Relaxed structures: amorphous Ti71Si29 oxide

A learned potential made each cell by melting and quenching, and DFT then relaxed it at 0 K.

A cell of the glass, with its volume free (O68Si10Ti24), relaxed in r2SCAN+rVV10:
102
Lattice="10.7737 0 0 0 10.7737 0 0 0 10.7737" pbc="T T T"
Si 7.495 9.383 0.004
O 0.823 9.906 0.026
O 0.905 2.75 0.099
O 9.083 9.121 0.107
Ti 3.173 5.465 0.347
O 4.83 6.183 0.544
O 0.771 5.688 0.62
Si 2.374 2.365 0.746
Ti 5.431 7.853 0.708
O 8.88 5.135 0.934
O 2.913 3.82 1.317
O 6.699 9.323 1.422
Si 6.529 2.53 1.585
O 2.159 1.078 1.699
O 2.184 8.927 1.691
O 10.068 0.293 1.768
O 7.846 1.67 1.906
O 6.751 4.073 2.05
O 6.775 6.902 2.142
Ti 10.671 5.063 2.155
O 2.891 6.284 2.209
Ti 0.896 10.447 2.204
O 5.233 2.064 2.48
O 10.024 3.386 2.529
Ti 7.752 5.508 2.451
O 4.688 8.178 2.507
O 9.582 6.515 2.823
Ti 9.438 1.687 2.856
Ti 3.013 8.122 3.11
O 0.209 8.844 3.232
Ti 6.488 8.539 3.345
O 0.998 5.127 3.557
O 8.268 8.699 3.565
O 0.543 0.871 3.714
Ti 2.819 5.304 3.72
Si 9.723 7.963 3.651
O 4.742 4.722 3.829
O 3.01 9.854 3.885
Ti 4.599 2.827 3.985
O 2.794 3.14 4.111
O 5.715 9.982 4.11
O 7.722 5.368 4.403
O 8.712 1.677 4.544
O 3.044 6.901 4.634
Ti 1.708 1.653 4.794
Si 4.273 10.282 4.806
O 5.831 7.26 4.919
O 4.156 1.143 5.083
O 9.702 7.456 5.225
Ti 5.955 5.07 5.324
O 0.488 2.73 5.51
O 5.779 3.171 5.471
Ti 8.676 6.008 5.929
O 9.22 10.012 5.983
Ti 8.338 0.815 6.081
O 4.144 9.303 6.115
O 1.861 0.464 6.173
O 9.973 4.881 6.234
O 6.549 0.581 6.283
Ti 4.557 7.497 6.282
O 4.583 5.454 6.458
Si 0.438 3.907 6.602
O 1.863 4.678 6.618
O 0.976 8.433 6.585
Ti 5.272 1.722 6.839
O 7.136 5.485 6.849
Ti 9.947 8.693 6.918
O 3.039 6.929 7.535
O 8.625 7.372 7.492
O 3.963 3.159 7.626
O 8.639 1.538 7.723
O 5.668 7.542 7.731
Ti 2.469 0.135 7.803
Ti 3.271 4.862 7.793
O 4.178 0.673 7.891
Si 1.781 7.869 7.861
O 0.142 3.299 8.042
O 6.273 2.303 8.321
Ti 7.129 6.804 8.431
O 10.153 9.502 8.524
O 2.369 9.196 8.648
O 1.331 1.045 8.828
O 0.667 7.148 8.796
O 1.99 4.96 9.347
Ti 7.761 1.597 9.363
Ti 0.024 2.169 9.425
O 9.944 5.33 9.379
Ti 4.77 2.876 9.474
O 7.328 5.331 9.537
O 4.323 4.607 9.583
Si 0.659 5.822 9.75
O 7.18 10.701 9.883
O 9.625 0.782 9.982
O 8.825 3.089 9.961
O 6.874 8.006 10.072
Si 10.167 10.013 10.063
Si 8.678 4.699 10.156
O 3.472 1.99 10.354
O 2.559 7.163 10.473
Ti 2.554 8.897 10.642
O 6.239 2.472 10.749
O 4.346 9.104 10.731

A cell of the glass, with its volume free (O68Si10Ti24), relaxed in r2SCAN+rVV10:
102
Lattice="10.8269 0 0 0 10.8269 0 0 0 10.8269" pbc="T T T"
Ti 2.858 0.553 0.133
Ti 5.96 4.24 0.211
O 8.268 4.298 0.227
O 0.128 9.035 0.198
Ti 9.762 10.778 0.291
Si 5.973 1.062 0.617
O 9.102 1.863 0.699
O 2.233 6.862 0.78
O 9.201 6.961 0.829
Ti 1.769 8.63 0.827
O 6.307 2.601 0.941
O 4.241 4.363 0.85
O 6.343 5.972 0.892
O 6.54 8.393 1.183
O 0.141 4.953 1.297
O 2.615 1.887 1.448
O 0.156 0.555 1.563
Ti 9.055 5.348 1.631
O 2.429 10.205 1.606
O 8.61 10.282 1.728
O 5.913 0.147 1.951
Ti 3.237 3.541 2.058
O 4.299 7.507 2.428
Ti 7.103 9.647 2.363
Ti 9.857 1.816 2.563
Ti 6.066 6.813 2.575
O 9.489 3.621 2.682
Ti 1.881 0.706 2.941
O 2.188 4.924 2.929
O 7.812 5.876 2.944
O 1.457 8.071 2.897
O 0.768 2.337 3.217
Ti 2.873 6.759 3.169
O 4.333 2.998 3.276
Ti 0.283 4.39 3.391
O 10.198 5.979 3.488
O 7.037 8.157 3.623
O 9.749 8.616 3.615
O 3.52 0.488 3.732
O 5.27 5.566 3.755
O 8.707 1.321 3.914
Ti 8.732 7.148 4.043
Si 0.477 8.852 3.994
O 0.885 10.414 3.958
O 6.71 3.125 4.347
O 6.309 0.513 4.577
Ti 5.101 3.996 4.658
Si 4.698 0.215 4.825
Si 7.409 1.749 4.809
O 3.105 7.024 4.908
O 0.086 4.008 5.153
O 4.622 9.49 5.3
O 3.302 4.009 5.414
O 0.669 8.322 5.521
O 8.526 6.965 5.785
O 4.277 1.245 5.993
Ti 4.205 7.917 6.099
O 7.863 2.031 6.394
O 5.55 3.877 6.601
O 5.623 6.952 6.597
O 10.001 10.664 6.561
Si 10.824 3.921 6.735
Si 3.028 4.077 6.975
Ti 10.762 9.106 6.999
O 10.655 2.461 7.437
O 1.448 4.28 7.403
O 9.892 5.065 7.364
Ti 8.653 6.325 7.493
Si 4.197 1.377 7.587
O 7.339 5.088 7.616
Ti 9.211 1.006 7.726
O 3.684 5.331 7.723
O 3.419 8.292 7.69
O 3.161 2.637 7.833
Ti 6.768 3.064 7.76
Ti 5.461 5.628 7.899
O 9.74 7.967 8.004
O 7.779 10.677 7.952
O 1.233 9.627 8.107
O 3.576 0.045 8.22
O 5.666 1.665 8.159
Si 2.781 9.505 8.52
O 8.253 2.603 8.958
Ti 1.21 2.873 9.072
O 5.842 4.026 9.27
O 6.16 9.029 9.347
O 9.941 0.59 9.365
O 5.263 6.587 9.447
O 8.048 6.87 9.37
Si 7.346 10.104 9.374
O 0.249 6.524 9.692
O 1.707 1.303 9.789
O 10.527 3.432 9.94
O 2.126 4.107 10.041
Ti 9.697 7.723 10.043
O 8.633 9.354 10.121
O 2.783 9.405 10.164
Si 9.015 3.01 10.343
Ti 6.535 7.468 10.29
O 7.075 0.477 10.421
O 4.549 0.965 10.663
Ti 1.219 5.517 10.789

A cell of the glass, with its volume free (O66Si9Ti24), relaxed in r2SCAN+rVV10:
99
Lattice="10.8971 0 0 0 10.8971 0 0 0 10.8971" pbc="T T T"
O 10.038 6.665 0.064
O 2.189 2.133 0.415
O 7.233 2.57 0.381
O 0.312 9.792 0.447
O 4.283 6.005 0.581
O 6.895 5.484 0.69
Ti 2.542 6.529 0.688
O 9.451 4.045 0.756
O 2.005 4.559 0.776
Ti 9.192 2.099 1.203
O 2.936 8.181 1.41
Si 5.621 6.112 1.475
Ti 5.523 0.796 1.574
Ti 10.278 5.673 1.621
O 0.077 1.688 1.813
O 9.019 0.196 1.879
Ti 1.417 3.034 1.917
O 6.028 7.635 1.888
O 4.623 10.239 1.874
O 0.959 6.698 1.964
O 4.438 2.119 2.136
Ti 0.19 10.564 2.068
O 0.222 4.224 2.675
O 1.924 10.638 2.656
O 5.3 5.276 2.82
Ti 3.2 9.3 2.776
O 8.55 2.629 2.856
O 9.389 6.374 2.944
O 6.715 0.707 2.96
Si 8.154 0.06 3.27
O 10.585 9.271 3.27
Ti 6.242 8.347 3.541
O 2.214 2.988 3.598
Ti 0.528 7.473 3.656
O 7.83 9.385 3.686
Ti 3.921 2.27 3.855
O 2.147 8.205 4.048
O 4.586 8.791 4.098
O 7.515 4.68 4.359
O 1.064 5.958 4.544
O 6.755 6.968 4.546
O 9.063 0.405 4.588
Ti 8.616 3.171 4.559
Ti 0.699 4.239 4.648
Ti 5.574 5.274 4.602
O 5.058 3.389 4.674
O 4.057 0.76 4.803
O 10.552 2.468 4.835
Ti 8.641 6.137 4.916
O 4.135 6.192 5.128
O 9.95 7.587 5.056
O 9.784 4.685 5.167
Ti 9.493 9.388 5.165
O 7.396 2.356 5.63
Ti 3.371 7.783 5.789
Ti 10.63 1.112 6.021
O 10.886 10.206 5.957
O 2.726 9.619 6.078
O 1.681 3.991 6.166
Ti 3.224 0.303 6.435
Ti 5.804 2.75 6.469
O 1.602 1.405 6.63
O 8.419 9.264 6.626
O 6.022 4.531 6.704
O 8.147 6.208 6.687
O 3.833 2.488 6.838
O 4.849 8.154 6.817
Si 2.291 2.88 7.127
O 2.304 7.152 7.149
O 9.816 1.681 7.526
Ti 7.145 5.431 7.949
O 6.151 1.744 7.969
O 4.039 0.037 8.072
Si 8.185 9.296 8.228
Si 5.438 8.105 8.308
O 0.037 6.532 8.405
Si 1.482 7.264 8.531
O 6.59 9.242 8.495
O 6.042 6.64 8.646
O 1.953 3.237 8.661
O 8.721 10.65 8.908
Si 9.833 0.92 8.981
O 8.884 8.065 8.997
O 1.202 8.796 8.979
O 0.438 0.336 9.128
O 6.94 3.865 9.122
O 8.659 5.442 9.228
Si 9.669 6.721 9.398
O 4.379 8.527 9.466
Ti 6.041 2.285 9.678
Ti 4.262 10.323 9.709
O 2.211 6.563 9.819
O 4.496 3.128 10.018
Si 1.147 10.058 9.971
O 9.503 1.822 10.259
Ti 2.735 3.437 10.3
O 2.64 10.508 10.408
O 5.568 0.576 10.558
Ti 7.872 4.307 10.703

A cell of the glass, with its volume free (O68Si10Ti24), relaxed in r2SCAN+rVV10:
102
Lattice="10.6674 0 0 0 10.6674 0 0 0 10.6674" pbc="T T T"
O 7.835 5.127 0.038
O 4.093 7.595 0
Ti 6.217 8.464 0.001
O 0.949 7.12 0.22
O 4.673 1.055 0.295
Ti 9.073 10.288 0.415
O 2.198 2.178 0.605
Si 7.452 2.308 0.616
O 8.974 2.871 0.722
Si 0.105 5.913 0.858
O 7.336 0.74 1.017
O 10.5 0.759 1.111
O 6.751 7.125 1.139
O 2.249 9.785 1.164
Si 7.825 5.962 1.421
O 4.616 5.297 1.462
O 5.384 9.382 1.524
Ti 1.461 0.774 1.583
O 6.389 2.957 1.643
O 9.396 6.438 1.598
Ti 5.483 0.577 1.8
O 1.013 5.059 1.853
Ti 3.524 8.931 2.064
O 2.968 7.175 2.196
O 8.786 9.611 2.205
O 7.357 5.197 2.825
Si 3.914 5.994 2.751
O 3.968 0.134 2.856
Ti 6.76 3.274 3.444
Si 1.392 4.729 3.368
O 0.286 8.378 3.386
O 1.155 0.489 3.487
O 3.028 4.849 3.535
O 5.999 1.396 3.6
O 0.919 3.233 3.716
Ti 9.198 8.781 3.66
O 4.942 6.779 3.764
O 3.002 8.77 4.03
O 7.771 7.632 4.057
O 3.291 2.148 4.224
O 0.75 5.866 4.314
O 5.481 4.135 4.37
Ti 6.713 6.275 4.423
O 8.198 2.928 4.465
Ti 1.317 9.378 4.48
Ti 4.637 0.671 4.627
Ti 1.491 1.832 4.739
O 5.193 9.658 5.078
O 9.77 9.91 5.089
Ti 4.092 3.362 5.403
Ti 4.284 8.112 5.436
O 7.571 5.244 5.638
O 2.296 0.154 5.733
O 2.935 6.469 5.856
Ti 0.679 6.503 5.973
O 4.855 1.894 6.078
Ti 8.468 3.767 6.082
O 10.125 4.482 6.08
O 5.719 7.022 6.123
O 9.65 7.088 6.137
O 1.255 8.417 6.063
O 0.357 2 6.174
O 2.403 3.64 6.266
O 8.482 0.861 6.722
Si 9.435 10.215 6.671
O 4.717 4.446 7.05
O 3.705 8.759 7.061
O 6.985 3.173 7.242
Ti 0.536 3.434 7.248
Ti 2.982 5.385 7.213
O 8.523 9.023 7.346
Ti 1.962 9.973 7.336
O 1.166 5.484 7.522
O 0.173 10.34 7.508
Si 9.004 7.489 7.575
Ti 6.056 6.27 7.837
O 7.877 6.383 7.967
O 9.29 3.201 8.121
Ti 7.849 1.545 8.285
Ti 5.558 3.224 8.322
O 5.845 1.192 8.449
O 3.799 6.481 8.467
O 3.086 0.183 8.555
O 10.178 7.393 8.675
O 1.319 2.883 8.827
O 5.888 7.669 8.885
O 1.891 8.548 8.914
Ti 3.823 8.404 8.951
O 3.903 2.443 9.155
Si 4.495 0.704 9.322
O 5.608 4.904 9.306
O 8.755 0.729 9.501
O 4.974 9.75 9.57
Si 0.524 8.124 9.701
O 7.112 2.816 9.753
Si 2.499 2.993 9.913
Ti 8.998 3.971 9.92
O 2.852 4.576 10.118
O 10.453 4.915 10.278
O 7.768 9.117 10.343
Ti 4.259 5.692 10.379
O 10.418 9.352 10.35

A cell of the glass, with its volume free (O68Si10Ti24), relaxed in r2SCAN+rVV10:
102
Lattice="10.5607 0 0 0 10.5607 0 0 0 10.5607" pbc="T T T"
Ti 6.706 1.525 0.042
O 1.831 7.915 0.037
Ti 3.624 1.556 0.084
O 2.629 5.307 0.065
Ti 3.54 6.912 0.059
O 0.13 10.066 0.257
Ti 0.077 7.025 0.392
Ti 1.209 4.085 0.67
O 6.327 10.287 0.683
O 2.64 2.85 0.78
O 7.089 4.881 0.833
O 0.151 2.357 0.908
O 5.323 7.326 0.876
O 5.224 2.157 1.033
O 8.673 7.063 0.987
Ti 9.708 0.754 1.249
Ti 7.253 8.515 1.254
O 2.344 0.536 1.365
Si 8.014 5.801 1.795
O 8.475 9.689 1.753
O 7.926 1.759 1.882
O 3.227 7.113 2.022
O 4.587 4.63 2.054
O 0.548 6.86 2.132
Ti 1.513 1.904 2.366
Ti 4.985 6.291 2.407
O 1.327 4.049 2.463
O 8.977 4.776 2.556
O 6.989 6.73 2.676
O 0.067 0.722 2.761
Ti 6.952 0.283 2.901
O 6.26 9.039 2.855
Ti 4.881 2.998 2.991
Si 1.891 7.063 2.993
Ti 8.18 3.245 3.192
O 3.187 2.481 3.262
O 5.659 1.332 3.451
O 6.591 3.826 3.566
O 1.689 8.469 3.744
O 2.242 5.879 4.006
O 4.956 6.687 4.212
O 8.07 0.385 4.278
Ti 2.31 4.099 4.331
O 1.105 2.488 4.389
Ti 6.3 7.964 4.404
O 4.23 4.123 4.708
O 8.852 3.073 4.831
O 8.193 8.433 4.75
O 1.87 0.068 5.116
O 10.111 5.97 5.111
Si 1.579 9.051 5.232
O 5.406 9.333 5.201
O 7.126 6.154 5.306
Si 1.042 1.384 5.569
Ti 8.677 6.935 5.658
Ti 8.858 10.145 5.727
Ti 5.42 5.115 5.787
O 10.059 1.004 5.885
O 0.022 8.893 5.864
O 1.612 4.507 6.038
O 2.636 8.29 6.179
O 5.274 1.307 6.547
Si 0.325 5.382 6.451
Si 5.71 10.297 6.482
Ti 8.47 3.269 6.562
O 6.731 3.861 6.574
O 5.074 6.651 6.738
O 7.307 10.149 6.667
O 1.784 1.924 6.906
O 9.699 4.458 7.149
O 4.496 4.156 7.281
O 8.375 7.634 7.346
O 0.492 6.702 7.385
Ti 3.786 7.663 7.46
O 8.018 1.828 7.616
O 4.954 9.474 7.676
Ti 5.557 2.61 7.827
Ti 0.047 8.461 7.836
O 9.446 10.077 7.932
O 2.95 6.202 8.193
Si 1.363 2.145 8.444
Si 9.08 0.972 8.537
O 1.474 9.217 8.486
O 10.344 1.954 8.592
Ti 3.379 4.537 8.836
Si 8.087 7.397 8.931
O 1.672 3.653 8.972
O 5.868 0.876 9.113
O 4.104 2.661 9.072
O 7.493 5.895 9.059
O 4.287 7.98 9.291
O 2.097 1.047 9.388
O 6.686 3.307 9.399
O 9.637 7.756 9.411
Ti 5.368 9.569 9.584
O 7.108 8.448 9.721
O 4.953 5.285 9.757
Si 6.512 4.872 9.876
O 8.489 0.979 10.061
Ti 1.814 9.87 10.302
O 3.852 10.152 10.368
O 10.522 5.338 10.541
